Relaxed crystal structures

Th3Ni3Sb4 (I-43d), relaxed in r2SCAN:
{"group": "I-43d", "cell": {"a": 9.617}, "sites": [["Th", "12a", 0.375, 0, 0.25], ["Ni", "12b", 0.875, 0, 0.25], ["Sb", "16c", 0.0801, 0.0801, 0.0801]]}

Zr3Ni3Bi4 (I-43d), relaxed in r2SCAN:
{"group": "I-43d", "cell": {"a": 9.311}, "sites": [["Zr", "12a", 0.375, 0, 0.25], ["Ni", "12b", 0.875, 0, 0.25], ["Bi", "16c", 0.0836, 0.0836, 0.0836]]}

Gd3Ni3Bi4 (I-43d), relaxed in r2SCAN:
{"group": "I-43d", "cell": {"a": 9.718}, "sites": [["Gd", "12a", 0.375, 0, 0.25], ["Ni", "12b", 0.875, 0, 0.25], ["Bi", "16c", 0.0727, 0.0727, 0.0727]]}

Ac3Ni3Bi4 (I-43d), relaxed in r2SCAN:
{"group": "I-43d", "cell": {"a": 10.21}, "sites": [["Ac", "12a", 0.375, 0, 0.25], ["Ni", "12b", 0.875, 0, 0.25], ["Bi", "16c", 0.0757, 0.0757, 0.0757]]}

Lu3Ni3Bi4 (I-43d), relaxed in r2SCAN:
{"group": "I-43d", "cell": {"a": 9.569}, "sites": [["Lu", "12a", 0.375, 0, 0.25], ["Ni", "12b", 0.875, 0, 0.25], ["Bi", "16c", 0.0709, 0.0709, 0.0709]]}

Gd3Ni3Bi4 (I-43d), relaxed in PBE:
{"group": "I-43d", "cell": {"a": 9.776}, "sites": [["Gd", "12a", 0.375, 0, 0.25], ["Ni", "12b", 0.875, 0, 0.25], ["Bi", "16c", 0.0751, 0.0751, 0.0751]]}

Lu4Ni3 (I-43d), relaxed in r2SCAN:
{"group": "I-43d", "cell": {"a": 8.226}, "sites": [["Ni", "12a", 0.375, 0, 0.25], ["Lu", "16c", 0.061, 0.061, 0.061]]}

Lu3Ni3Pb4 (I-43d), relaxed in r2SCAN:
{"group": "I-43d", "cell": {"a": 9.539}, "sites": [["Lu", "12a", 0.375, 0, 0.25], ["Ni", "12b", 0.875, 0, 0.25], ["Pb", "16c", 0.0727, 0.0727, 0.0727]]}

Th3Ni3Bi4 (I-43d), relaxed in r2SCAN:
{"group": "I-43d", "cell": {"a": 9.799}, "sites": [["Th", "12a", 0.375, 0, 0.25], ["Ni", "12b", 0.875, 0, 0.25], ["Bi", "16c", 0.0817, 0.0817, 0.0817]]}
